Relaxed structures from a DFT study of the reaction C2H4(g) → C2H4* (addition to dangling bonds; one C atom bonds to the bare site) at a bare C atom on otherwise H-covered diamond(111)

They can include metastable forms and reference structures, such as a clean host or a free molecule. Learned potentials proposed many of the starting structures, and made any amorphous part.

A slab (C98H35, net moment 1 μB), relaxed in r2SCAN+rVV10 with the first 48 atoms held:
133
Lattice="10.0618 0 0 -5.0309 8.7138 0 0 0 22.5" pbc="T T F"
H 1.258 0.726 6
H 3.773 0.726 6
H 6.289 0.726 6
H 8.804 0.726 6
H 0 2.905 6
H 2.515 2.905 6
H 5.031 2.905 6
H 7.546 2.905 6
H -1.258 5.083 6
H 1.258 5.083 6
H 3.773 5.083 6
H 6.289 5.083 6
H -2.515 7.261 6
H 0 7.261 6
H 2.515 7.261 6
H 5.031 7.261 6
C 1.258 0.726 7.08
C 3.773 0.726 7.08
C 6.289 0.726 7.08
C 8.804 0.726 7.08
C 0 2.905 7.08
C 2.515 2.905 7.08
C 5.031 2.905 7.08
C 7.546 2.905 7.08
C -1.258 5.083 7.08
C 1.258 5.083 7.08
C 3.773 5.083 7.08
C 6.289 5.083 7.08
C -2.515 7.261 7.08
C 0 7.261 7.08
C 2.515 7.261 7.08
C 5.031 7.261 7.08
C 0 0 7.593
C 2.515 0 7.593
C 5.031 0 7.593
C 7.546 0 7.593
C -1.258 2.179 7.593
C 1.258 2.179 7.593
C 3.773 2.179 7.593
C 6.289 2.179 7.593
C -2.515 4.357 7.593
C 0 4.357 7.593
C 2.515 4.357 7.593
C 5.031 4.357 7.593
C -3.773 6.535 7.593
C -1.258 6.535 7.593
C 1.258 6.535 7.593
C 3.773 6.535 7.593
C 0 0 9.132
C 2.515 0.002 9.136
C 5.031 0 9.132
C 7.546 0 9.132
C -1.257 2.179 9.132
C 1.259 2.18 9.14
C 3.772 2.179 9.139
C 6.289 2.178 9.132
C -2.515 4.357 9.13
C 0.002 4.356 9.137
C 2.516 4.356 9.139
C 5.029 4.356 9.136
C -3.773 6.534 9.13
C -1.259 6.536 9.13
C 1.258 6.536 9.132
C 3.773 6.535 9.132
C 0 1.453 9.646
C 5.031 1.451 9.645
C 7.547 1.452 9.644
C -1.257 3.631 9.644
C 6.291 3.632 9.641
C -2.516 5.809 9.643
C -0.002 5.81 9.641
C 2.516 5.81 9.645
C 5.031 5.809 9.644
C -3.773 7.986 9.641
C -1.258 7.988 9.643
C 1.258 7.988 9.644
C 3.773 7.988 9.644
C 2.515 1.457 9.659
C 1.263 3.629 9.659
C 3.768 3.629 9.657
C -0.002 1.451 11.192
C 2.516 1.452 11.22
C 5.033 1.451 11.189
C 7.546 1.452 11.191
C -1.259 3.631 11.187
C 1.26 3.632 11.222
C 3.775 3.63 11.219
C 6.293 3.632 11.182
C -2.516 5.809 11.19
C -0.004 5.813 11.181
C 2.515 5.813 11.19
C 5.032 5.81 11.189
C -3.774 7.983 11.181
C -1.258 7.986 11.187
C 1.258 7.988 11.191
C 3.773 7.988 11.191
C 1.251 0.713 11.675
C 3.777 0.719 11.683
C 6.289 0.726 11.678
C 8.803 0.726 11.678
C -0.008 2.905 11.685
C 5.045 2.904 11.669
C 7.547 2.906 11.674
C -1.258 5.084 11.674
C 1.251 5.098 11.674
C 3.776 5.09 11.684
C 6.289 5.082 11.675
C -2.516 7.261 11.674
C -0.002 7.261 11.674
C 2.516 7.263 11.677
C 5.032 7.26 11.674
C 2.525 2.905 11.762
H 1.221 0.658 12.772
H 3.794 0.693 12.782
H 6.288 0.728 12.782
H 8.802 0.725 12.783
H -0.048 2.902 12.785
H 5.074 2.9 12.769
H 7.543 2.91 12.779
H -1.253 5.085 12.778
H 3.785 5.118 12.785
H 6.288 5.078 12.779
H 1.224 5.159 12.771
H -2.519 7.264 12.778
H -0.004 7.257 12.778
H 2.516 7.262 12.782
H 5.037 7.262 12.779
C 2.456 2.911 13.362
H 1.815 2.077 13.643
H 1.9 3.803 13.647
C 3.65 2.86 14.241
H 4.059 1.92 14.588
H 4.091 3.764 14.642

A slab (C98H35, net moment 1 μB), relaxed in r2SCAN+rVV10 with the first 48 atoms held:
133
Lattice="10.0618 0 0 -5.0309 8.7138 0 0 0 22.5" pbc="T T F"
H 1.258 0.726 6
H 3.773 0.726 6
H 6.289 0.726 6
H 8.804 0.726 6
H 0 2.905 6
H 2.515 2.905 6
H 5.031 2.905 6
H 7.546 2.905 6
H -1.258 5.083 6
H 1.258 5.083 6
H 3.773 5.083 6
H 6.289 5.083 6
H -2.515 7.261 6
H 0 7.261 6
H 2.515 7.261 6
H 5.031 7.261 6
C 1.258 0.726 7.08
C 3.773 0.726 7.08
C 6.289 0.726 7.08
C 8.804 0.726 7.08
C 0 2.905 7.08
C 2.515 2.905 7.08
C 5.031 2.905 7.08
C 7.546 2.905 7.08
C -1.258 5.083 7.08
C 1.258 5.083 7.08
C 3.773 5.083 7.08
C 6.289 5.083 7.08
C -2.515 7.261 7.08
C 0 7.261 7.08
C 2.515 7.261 7.08
C 5.031 7.261 7.08
C 0 0 7.593
C 2.515 0 7.593
C 5.031 0 7.593
C 7.546 0 7.593
C -1.258 2.179 7.593
C 1.258 2.179 7.593
C 3.773 2.179 7.593
C 6.289 2.179 7.593
C -2.515 4.357 7.593
C 0 4.357 7.593
C 2.515 4.357 7.593
C 5.031 4.357 7.593
C -3.773 6.535 7.593
C -1.258 6.535 7.593
C 1.258 6.535 7.593
C 3.773 6.535 7.593
C 0 0 9.134
C 5.031 0 9.134
C 7.546 0 9.134
C -1.258 2.179 9.134
C 1.257 2.178 9.135
C 3.774 2.178 9.135
C 6.289 2.179 9.134
C -2.515 4.357 9.134
C -0.001 4.358 9.133
C 2.516 4.357 9.134
C 5.032 4.358 9.133
C -3.773 6.535 9.134
C -1.258 6.536 9.134
C 1.258 6.535 9.134
C 3.773 6.535 9.134
C -2.515 8.712 9.133
C 2.515 1.449 9.641
C 0 1.452 9.648
C 5.031 1.452 9.648
C 7.546 1.452 9.647
C -1.258 3.631 9.647
C 1.255 3.632 9.641
C 3.776 3.632 9.641
C 6.289 3.631 9.647
C -2.516 5.809 9.647
C 0 5.809 9.647
C 2.516 5.809 9.648
C 5.031 5.809 9.647
C -3.773 7.988 9.647
C -1.258 7.988 9.647
C 1.258 7.988 9.647
C 3.773 7.988 9.647
C 0 1.452 11.196
C 2.516 1.456 11.208
C 5.031 1.453 11.195
C 7.546 1.452 11.194
C -1.257 3.631 11.195
C 1.261 3.629 11.208
C 3.771 3.629 11.208
C 6.288 3.63 11.194
C -2.516 5.809 11.194
C 0 5.809 11.195
C 2.516 5.809 11.196
C 5.03 5.808 11.195
C -3.773 7.988 11.195
C -1.258 7.989 11.195
C 1.258 7.988 11.194
C 3.773 7.988 11.194
C 2.516 2.905 11.585
C 1.255 0.726 11.686
C 3.776 0.727 11.687
C 6.289 0.726 11.681
C 8.804 0.726 11.681
C -0.001 2.902 11.687
C 5.033 2.902 11.687
C 7.546 2.905 11.681
C -1.258 5.083 11.681
C 1.259 5.085 11.686
C 3.772 5.085 11.687
C 6.288 5.083 11.681
C -2.515 7.262 11.681
C 0 7.262 11.681
C 2.515 7.262 11.681
C 5.031 7.261 11.681
H 1.25 0.722 12.789
H 3.781 0.726 12.79
H 6.288 0.727 12.786
H 8.803 0.726 12.786
H -0.005 2.9 12.79
H 5.035 2.901 12.787
H 7.544 2.905 12.785
H -1.26 5.084 12.785
H 1.258 5.091 12.789
H 3.773 5.087 12.79
H 6.288 5.081 12.785
H -2.516 7.262 12.786
H 0 7.262 12.785
H 2.516 7.262 12.786
H 5.031 7.261 12.785
H 2.173 2.029 14.726
H 2.332 3.863 14.81
C 2.791 2.892 14.949
C 4.045 2.766 15.362
H 4.506 1.793 15.492
H 4.663 3.63 15.578
